Relaxed surfaces of TaS3 (C2/m)

Miller indices refer to the conventional cell with roughly a = 19.9 Å, b = 3.3 Å, c = 15.2 Å, beta = 112.4°. A slab's termination, or an adsorbate's site, needn't be the most stable one. Unless it was free, the lattice is the bulk crystal's, which may come from another functional.

A (100) slab (18 S and 6 Ta atoms), relaxed in RPBE:
24
Lattice="3.3488 0 0 0 15.1699 0 0 0 22.3738" pbc="T T F"
S 0 2.119 7.412
S 0 9.242 7.412
S 1.674 11.851 8.374
S 1.674 14.679 8.374
S 0 3.738 8.763
S 0 7.622 8.76
Ta 1.674 1.911 9.313
Ta 1.674 9.448 9.312
Ta 0 13.265 9.664
S 0 0.677 10.714
S 0 10.681 10.714
S 0 5.678 10.894
S 1.674 13.264 11.48
S 1.674 3.095 11.66
S 1.674 8.261 11.66
Ta 1.674 5.677 12.709
Ta 0 1.861 13.061
Ta 0 9.493 13.062
S 1.674 0.034 13.611
S 1.674 11.32 13.614
S 0 4.263 14
S 0 7.091 14
S 1.674 1.653 14.962
S 1.674 9.7 14.962

A (100) slab with N added as an adsorbate (1 N, 36 S and 12 Ta atoms), relaxed in RPBE with the first 24 atoms held:
49
Lattice="6.6977 0 0 0 15.1699 0 0 0 22.3738" pbc="T T F"
S 0 2.119 6.162
S 3.349 2.119 6.162
S 0 9.242 6.162
S 3.349 9.242 6.162
S 1.674 11.851 7.124
S 5.023 11.851 7.124
S 1.674 14.679 7.124
S 5.023 14.679 7.124
S 0 3.738 7.513
S 3.349 3.738 7.513
S 0 7.622 7.51
S 3.349 7.622 7.51
Ta 1.674 1.911 8.063
Ta 5.023 1.911 8.063
Ta 1.674 9.448 8.062
Ta 5.023 9.448 8.062
Ta 0 13.265 8.414
Ta 3.349 13.265 8.414
S 0 0.677 9.464
S 3.349 0.677 9.464
S 0 10.681 9.464
S 3.349 10.681 9.464
S 0 5.678 9.644
S 3.349 5.678 9.644
S 1.688 13.228 10.19
S 5.029 13.274 10.236
S 1.675 3.114 10.411
S 1.673 8.27 10.412
S 5.022 8.271 10.41
S 5.043 3.038 10.478
Ta 5.015 5.703 11.442
Ta 1.66 5.706 11.453
Ta 3.347 9.509 11.815
Ta 6.695 9.509 11.815
Ta 0.101 1.822 11.945
Ta 3.275 1.865 11.859
S 1.673 11.332 12.347
S 5.021 11.336 12.344
S 5.011 0.092 12.404
S 1.698 15.09 12.355
S 3.339 4.302 12.744
S 6.681 4.308 12.729
S 3.345 7.111 12.75
S 6.69 7.11 12.753
N 0.919 0.68 13.715
S 4.98 1.735 13.71
S 1.671 9.72 13.712
S 5.021 9.722 13.712
S 1.796 2.166 13.842

A (100) slab with N added as an adsorbate (1 N, 36 S and 12 Ta atoms), relaxed in RPBE with the first 24 atoms held:
49
Lattice="6.6977 0 0 0 15.1699 0 0 0 22.3738" pbc="T T F"
S 0 2.119 6.162
S 3.349 2.119 6.162
S 0 9.242 6.162
S 3.349 9.242 6.162
S 1.674 11.851 7.124
S 5.023 11.851 7.124
S 1.674 14.679 7.124
S 5.023 14.679 7.124
S 0 3.738 7.513
S 3.349 3.738 7.513
S 0 7.622 7.51
S 3.349 7.622 7.51
Ta 1.674 1.911 8.063
Ta 5.023 1.911 8.063
Ta 1.674 9.448 8.062
Ta 5.023 9.448 8.062
Ta 0 13.265 8.414
Ta 3.349 13.265 8.414
S 0 0.677 9.464
S 3.349 0.677 9.464
S 0 10.681 9.464
S 3.349 10.681 9.464
S 0 5.678 9.644
S 3.349 5.678 9.644
S 1.665 13.229 10.198
S 5.017 13.276 10.239
S 1.689 3.091 10.39
S 1.674 8.27 10.414
S 5.025 8.273 10.409
S 5.005 3.037 10.494
Ta 5.023 5.71 11.449
Ta 1.674 5.705 11.458
Ta 0.12 1.843 11.844
Ta 0 9.508 11.818
Ta 3.351 9.504 11.817
Ta 3.247 1.835 11.985
S 1.589 14.837 12.27
S 5.026 0.095 12.42
S 1.676 11.324 12.361
S 5.022 11.335 12.35
S 3.365 4.307 12.74
S 6.681 4.319 12.707
S 0 7.119 12.754
S 3.35 7.114 12.756
N 1.563 2.217 13.305
S 5.167 1.74 13.728
S 1.676 9.713 13.718
S 5.023 9.721 13.716
S 2.126 0.816 14.013

A (100) slab (36 S and 12 Ta atoms), relaxed in RPBE with the first 24 atoms held:
48
Lattice="6.6977 0 0 0 15.1699 0 0 0 22.3738" pbc="T T F"
S 0 2.119 6.162
S 3.349 2.119 6.162
S 0 9.242 6.162
S 3.349 9.242 6.162
S 1.674 11.851 7.124
S 5.023 11.851 7.124
S 1.674 14.679 7.124
S 5.023 14.679 7.124
S 0 3.738 7.513
S 3.349 3.738 7.513
S 0 7.622 7.51
S 3.349 7.622 7.51
Ta 1.674 1.911 8.063
Ta 5.023 1.911 8.063
Ta 1.674 9.448 8.062
Ta 5.023 9.448 8.062
Ta 0 13.265 8.414
Ta 3.349 13.265 8.414
S 0 0.677 9.464
S 3.349 0.677 9.464
S 0 10.681 9.464
S 3.349 10.681 9.464
S 0 5.678 9.644
S 3.349 5.678 9.644
S 1.675 13.263 10.231
S 5.023 13.265 10.232
S 1.677 3.097 10.41
S 5.025 3.098 10.41
S 1.672 8.261 10.409
S 5.021 8.262 10.408
Ta 1.674 5.675 11.459
Ta 5.022 5.674 11.46
Ta 0.002 1.864 11.814
Ta 3.352 1.864 11.814
Ta 3.346 9.494 11.813
Ta 6.695 9.494 11.813
S 1.678 0.037 12.358
S 5.026 0.038 12.354
S 1.672 11.318 12.359
S 5.02 11.319 12.358
S 3.348 7.09 12.748
S 6.696 7.09 12.748
S 0.001 4.263 12.752
S 3.35 4.263 12.753
S 1.679 1.657 13.713
S 5.027 1.655 13.714
S 1.671 9.698 13.712
S 5.02 9.7 13.712

A (100) slab (36 S and 12 Ta atoms), relaxed in r2SCAN+rVV10:
48
Lattice="3.3483 0 0 0 15.1731 0 0 0 31.6037" pbc="T T F"
S 0 2.048 7.446
S 0 9.297 7.457
S 1.674 11.859 8.423
S 1.674 14.656 8.415
S 0 3.679 8.747
S 0 7.665 8.755
Ta 1.674 1.876 9.316
Ta 1.674 9.467 9.329
Ta 0 13.26 9.698
S 0 0.662 10.703
S 0 10.681 10.716
S 0 5.667 10.817
S 1.674 13.262 11.493
S 1.674 3.089 11.602
S 1.674 8.245 11.609
Ta 1.674 5.664 12.606
Ta 0 1.87 12.988
Ta 0 9.459 12.997
S 1.674 0.068 13.543
S 1.674 11.258 13.582
S 0 4.263 13.883
S 0 7.059 13.895
S 1.674 1.698 14.861
S 1.674 9.613 14.861
S 1.674 5.537 16.743
S 1.674 13.452 16.743
S 0 8.091 17.709
S 0 10.887 17.72
S 1.674 3.892 18.022
S 1.674 15.082 18.061
Ta 0 5.691 18.607
Ta 0 13.28 18.616
Ta 1.674 9.486 18.998
S 1.674 6.905 19.995
S 1.674 12.061 20.002
S 1.674 1.888 20.111
S 0 9.483 20.787
S 0 4.469 20.887
S 0 14.488 20.901
Ta 0 1.89 21.906
Ta 1.674 5.683 22.275
Ta 1.674 13.274 22.288
S 0 7.485 22.849
S 0 11.471 22.856
S 1.674 0.494 23.189
S 1.674 3.291 23.181
S 0 5.853 24.147
S 0 13.101 24.158

A (40-1) slab (54 S and 18 Ta atoms), relaxed in r2SCAN+rVV10 with the first 48 atoms held:
72
Lattice="3.3483 0 0 1.6742 28.1224 0 0 0 34.4227" pbc="T T F"
S 1.674 19.111 12.457
S 1.674 2.917 12.59
S 3.348 0.22 12.693
Ta 3.348 6.979 12.745
S 3.348 9.53 12.792
S 1.674 21.084 13.154
S 1.674 5.467 13.873
S 3.348 17.021 14.235
Ta 3.348 19.571 14.282
S 3.348 26.331 14.334
S 1.674 23.633 14.437
S 1.674 7.44 14.57
S 1.674 11.66 15.075
S 1.674 1.701 15.208
S 3.348 14.384 15.15
Ta 1.674 27.934 15.248
Ta 1.674 16.127 15.907
S 1.674 18.883 15.995
S 3.348 21.467 16.039
Ta 3.348 24.223 16.127
S 1.674 10.527 16.825
Ta 3.348 12.416 16.786
S 1.674 25.966 16.884
S 1.674 0.567 16.959
S 1.674 4.787 17.464
S 3.348 16.717 17.597
S 1.674 14.019 17.7
Ta 1.674 20.779 17.752
S 1.674 23.329 17.799
S 1.674 6.76 18.161
S 3.348 19.266 18.88
S 3.348 2.698 19.242
Ta 3.348 5.248 19.289
S 3.348 12.008 19.341
S 1.674 9.31 19.444
S 3.348 21.239 19.577
S 3.348 25.459 20.082
S 3.348 0.061 20.157
S 3.348 15.5 20.215
Ta 1.674 13.611 20.255
Ta 1.674 1.803 20.914
S 1.674 4.56 21.002
S 3.348 7.144 21.046
Ta 3.348 9.9 21.134
S 3.348 24.326 21.832
Ta 1.674 26.215 21.793
S 1.674 11.643 21.891
S 3.348 14.367 21.966
S 3.348 5.266 7.502
S 3.348 7.472 8.285
S 1.674 3.238 9.23
Ta 1.674 5.835 9.22
S 3.348 9.709 9.303
S 1.674 0.594 10.137
S 1.674 25.977 10.062
Ta 3.348 2.336 10.887
S 3.348 5.096 10.961
S 1.674 7.644 11.044
Ta 1.674 10.291 11.058
S 3.348 12.052 11.174
S 1.674 24.857 11.819
Ta 3.348 26.748 11.774
S 3.348 2.381 22.635
S 3.348 27.858 22.613
Ta 1.674 6.464 22.76
S 1.674 9.013 22.812
S 3.348 4.962 23.912
S 1.674 25.688 24.363
S 3.348 6.93 24.582
Ta 3.348 27.385 25.017
S 3.348 1.132 25.099
S 1.674 27.927 26.807
